Relaxed surfaces of MnFe2Co3 (P-3m1)

Miller indices refer to the conventional cell with roughly a = 4.0 Å, c = 4.9 Å. A slab's termination, or an adsorbate's site, needn't be the most stable one. Unless it was free, the lattice is the bulk crystal's, which may come from another functional.

A (10-12) slab (15 Co, 10 Fe and 5 Mn atoms, net moment 70.4 μB), relaxed in RPBE:
30
Lattice="4.0797 0 0 0 8.6537 0 0 0 22.4778" pbc="T T F"
Mn 0 2.894 7.057
Co 2.04 1.39 7.227
Fe 0 5.781 7.196
Co 2.04 7.193 7.233
Fe 0 8.638 7.218
Co 2.04 4.4 7.264
Mn 2.04 0 9.204
Co 0 1.462 9.209
Fe 2.04 2.873 9.151
Co 0 4.318 9.189
Fe 2.04 5.776 9.212
Co 0 7.2 9.192
Co 2.04 1.441 11.239
Fe 0 2.883 11.238
Co 2.04 4.303 11.211
Mn 0 5.767 11.239
Fe 0 8.652 11.24
Co 2.04 7.231 11.266
Fe 2.04 0.008 13.327
Co 0 1.419 13.268
Mn 2.04 2.881 13.273
Co 0 4.335 13.286
Fe 2.04 5.758 13.266
Co 0 7.217 13.289
Co 2.04 4.342 15.245
Co 2.04 7.135 15.214
Co 2.04 1.491 15.251
Fe 0 2.897 15.26
Fe 0 5.754 15.282
Mn 0 8.641 15.421

A (10-12) slab with N added as an adsorbate (30 Co, 20 Fe, 10 Mn and 1 N atoms, net moment 138.8 μB), relaxed in RPBE with the first 36 atoms held:
61
Lattice="8.1594 0 0 0 8.6537 0 0 0 22.4778" pbc="T T F"
Mn 0 2.894 5.807
Mn 4.08 2.894 5.807
Fe 0 5.781 5.946
Fe 4.08 5.781 5.946
Co 2.04 1.39 5.977
Co 6.12 1.39 5.977
Co 2.04 4.4 6.014
Co 6.12 4.4 6.014
Co 2.04 7.193 5.983
Co 6.12 7.193 5.983
Fe 0 8.638 5.968
Fe 4.08 8.638 5.968
Fe 2.04 2.873 7.901
Fe 6.12 2.873 7.901
Co 0 4.318 7.939
Co 4.08 4.318 7.939
Co 0 7.2 7.942
Co 4.08 7.2 7.942
Mn 2.04 0 7.954
Mn 6.12 0 7.954
Co 0 1.462 7.959
Co 4.08 1.462 7.959
Fe 2.04 5.776 7.962
Fe 6.12 5.776 7.962
Co 2.04 1.441 9.989
Co 6.12 1.441 9.989
Fe 0 2.883 9.988
Fe 4.08 2.883 9.988
Co 2.04 4.303 9.961
Co 6.12 4.303 9.961
Mn 0 5.767 9.989
Mn 4.08 5.767 9.989
Co 2.04 7.231 10.016
Co 6.12 7.231 10.016
Fe 0 8.652 9.99
Fe 4.08 8.652 9.99
Fe 2.039 0.007 12.038
Co 0.009 1.421 12.031
Co 4.069 1.421 12.031
Mn 2.039 2.897 11.995
Mn 6.119 2.87 12.026
Co 4.087 4.332 12.026
Co 8.151 4.332 12.026
Fe 2.039 5.733 11.984
Fe 6.119 5.767 12.018
Fe 6.119 0.005 12.083
Co 0.011 7.214 12.052
Co 4.067 7.214 12.052
Co 2.038 4.333 13.948
Co 6.118 1.439 14.014
Co 2.039 1.67 14.025
Fe 4.115 2.917 14.019
Fe 8.121 2.917 14.019
Co 6.118 4.344 13.979
Fe 4.109 5.733 14.037
Fe 8.127 5.733 14.037
Co 2.038 6.985 13.98
Co 6.118 7.184 13.978
Mn 0.07 8.644 14.204
Mn 4.007 8.644 14.205
N 2.038 8.65 14.633

A (10-12) slab with O added as an adsorbate (30 Co, 20 Fe, 10 Mn and 1 O atoms, net moment 140.3 μB), relaxed in RPBE with the first 36 atoms held:
61
Lattice="8.1594 0 0 0 8.6537 0 0 0 22.4778" pbc="T T F"
Mn 0 2.894 5.807
Mn 4.08 2.894 5.807
Fe 0 5.781 5.946
Fe 4.08 5.781 5.946
Co 2.04 1.39 5.977
Co 6.12 1.39 5.977
Co 2.04 4.4 6.014
Co 6.12 4.4 6.014
Co 2.04 7.193 5.983
Co 6.12 7.193 5.983
Fe 0 8.638 5.968
Fe 4.08 8.638 5.968
Fe 2.04 2.873 7.901
Fe 6.12 2.873 7.901
Co 0 4.318 7.939
Co 4.08 4.318 7.939
Co 0 7.2 7.942
Co 4.08 7.2 7.942
Mn 2.04 0 7.954
Mn 6.12 0 7.954
Co 0 1.462 7.959
Co 4.08 1.462 7.959
Fe 2.04 5.776 7.962
Fe 6.12 5.776 7.962
Co 2.04 1.441 9.989
Co 6.12 1.441 9.989
Fe 0 2.883 9.988
Fe 4.08 2.883 9.988
Co 2.04 4.303 9.961
Co 6.12 4.303 9.961
Mn 0 5.767 9.989
Mn 4.08 5.767 9.989
Co 2.04 7.231 10.016
Co 6.12 7.231 10.016
Fe 0 8.652 9.99
Fe 4.08 8.652 9.99
Co 0 1.418 12
Co 4.08 1.42 12.027
Mn 2.034 2.874 12.028
Mn 6.125 2.874 12.028
Co 0 4.341 12.028
Co 4.08 4.328 12.034
Fe 2.044 5.755 12.004
Fe 6.115 5.755 12.004
Co 0 7.208 12.029
Co 4.08 7.22 12.035
Fe 2.038 0.012 12.078
Fe 6.122 0.012 12.078
Co 2.039 7.132 13.944
Co 6.12 7.132 13.944
Fe 4.08 2.883 13.996
Co 2.056 4.354 13.972
Co 6.103 4.354 13.972
Fe 0 5.759 14.023
Fe 4.08 5.76 14.035
Co 1.986 1.477 14.057
Co 6.173 1.477 14.057
Fe 0 3.008 14.06
Mn 4.08 0.006 14.154
Mn 0 8.537 14.155
O 0 1.458 15.14

A (10-12) slab with O added as an adsorbate (30 Co, 20 Fe, 10 Mn and 1 O atoms, net moment 140.6 μB), relaxed in RPBE with the first 36 atoms held:
61
Lattice="8.1594 0 0 0 8.6537 0 0 0 22.4778" pbc="T T F"
Mn 0 2.894 5.807
Mn 4.08 2.894 5.807
Fe 0 5.781 5.946
Fe 4.08 5.781 5.946
Co 2.04 1.39 5.977
Co 6.12 1.39 5.977
Co 2.04 4.4 6.014
Co 6.12 4.4 6.014
Co 2.04 7.193 5.983
Co 6.12 7.193 5.983
Fe 0 8.638 5.968
Fe 4.08 8.638 5.968
Fe 2.04 2.873 7.901
Fe 6.12 2.873 7.901
Co 0 4.318 7.939
Co 4.08 4.318 7.939
Co 0 7.2 7.942
Co 4.08 7.2 7.942
Mn 2.04 0 7.954
Mn 6.12 0 7.954
Co 0 1.462 7.959
Co 4.08 1.462 7.959
Fe 2.04 5.776 7.962
Fe 6.12 5.776 7.962
Co 2.04 1.441 9.989
Co 6.12 1.441 9.989
Fe 0 2.883 9.988
Fe 4.08 2.883 9.988
Co 2.04 4.303 9.961
Co 6.12 4.303 9.961
Mn 0 5.767 9.989
Mn 4.08 5.767 9.989
Co 2.04 7.231 10.016
Co 6.12 7.231 10.016
Fe 0 8.652 9.99
Fe 4.08 8.652 9.99
Fe 2.04 0.007 12.009
Co 0.01 1.413 12.028
Co 4.069 1.413 12.028
Mn 2.04 2.892 12.007
Mn 6.12 2.87 12.021
Co 4.084 4.332 12.024
Co 8.155 4.332 12.024
Fe 2.04 5.746 12
Fe 6.119 5.766 12.014
Fe 6.119 0.005 12.092
Co 0.01 7.222 12.051
Co 4.069 7.222 12.051
Co 2.04 4.334 13.946
Co 2.04 1.547 14.017
Co 6.12 1.459 14.005
Fe 4.098 2.896 13.997
Fe 8.14 2.897 13.996
Co 6.12 4.337 13.981
Fe 4.1 5.743 14.016
Fe 8.138 5.742 14.015
Co 2.04 7.081 13.988
Co 6.12 7.158 13.97
Mn 0.028 8.637 14.278
Mn 4.053 8.637 14.277
O 2.009 8.633 15.069

A (10-12) slab (30 Co, 20 Fe and 10 Mn atoms, net moment 140.7 μB), relaxed in RPBE with the first 36 atoms held:
60
Lattice="8.1594 0 0 0 8.6537 0 0 0 22.4778" pbc="T T F"
Mn 0 2.894 5.807
Mn 4.08 2.894 5.807
Fe 0 5.781 5.946
Fe 4.08 5.781 5.946
Co 2.04 1.39 5.977
Co 6.12 1.39 5.977
Co 2.04 4.4 6.014
Co 6.12 4.4 6.014
Co 2.04 7.193 5.983
Co 6.12 7.193 5.983
Fe 0 8.638 5.968
Fe 4.08 8.638 5.968
Fe 2.04 2.873 7.901
Fe 6.12 2.873 7.901
Co 0 4.318 7.939
Co 4.08 4.318 7.939
Co 0 7.2 7.942
Co 4.08 7.2 7.942
Mn 2.04 0 7.954
Mn 6.12 0 7.954
Co 0 1.462 7.959
Co 4.08 1.462 7.959
Fe 2.04 5.776 7.962
Fe 6.12 5.776 7.962
Co 2.04 1.441 9.989
Co 6.12 1.441 9.989
Fe 0 2.883 9.988
Fe 4.08 2.883 9.988
Co 2.04 4.303 9.961
Co 6.12 4.303 9.961
Mn 0 5.767 9.989
Mn 4.08 5.767 9.989
Co 2.04 7.231 10.016
Co 6.12 7.231 10.016
Fe 0 8.652 9.99
Fe 4.08 8.652 9.99
Co 0 1.419 12.014
Co 4.079 1.419 12.014
Mn 2.04 2.881 12.02
Mn 6.12 2.88 12.021
Co 0 4.334 12.032
Co 4.08 4.334 12.032
Fe 2.04 5.758 12.012
Fe 6.12 5.758 12.013
Co 0 7.217 12.035
Co 4.08 7.217 12.035
Fe 2.04 0.007 12.075
Fe 6.12 0.007 12.074
Co 2.04 1.493 13.997
Co 6.12 1.489 13.998
Fe 0 2.895 14.006
Fe 4.08 2.895 14.006
Co 2.04 4.34 13.991
Co 6.12 4.341 13.991
Fe 0 5.754 14.028
Fe 4.08 5.754 14.028
Co 2.04 7.132 13.959
Co 6.12 7.135 13.959
Mn 0.001 8.641 14.169
Mn 4.078 8.641 14.169
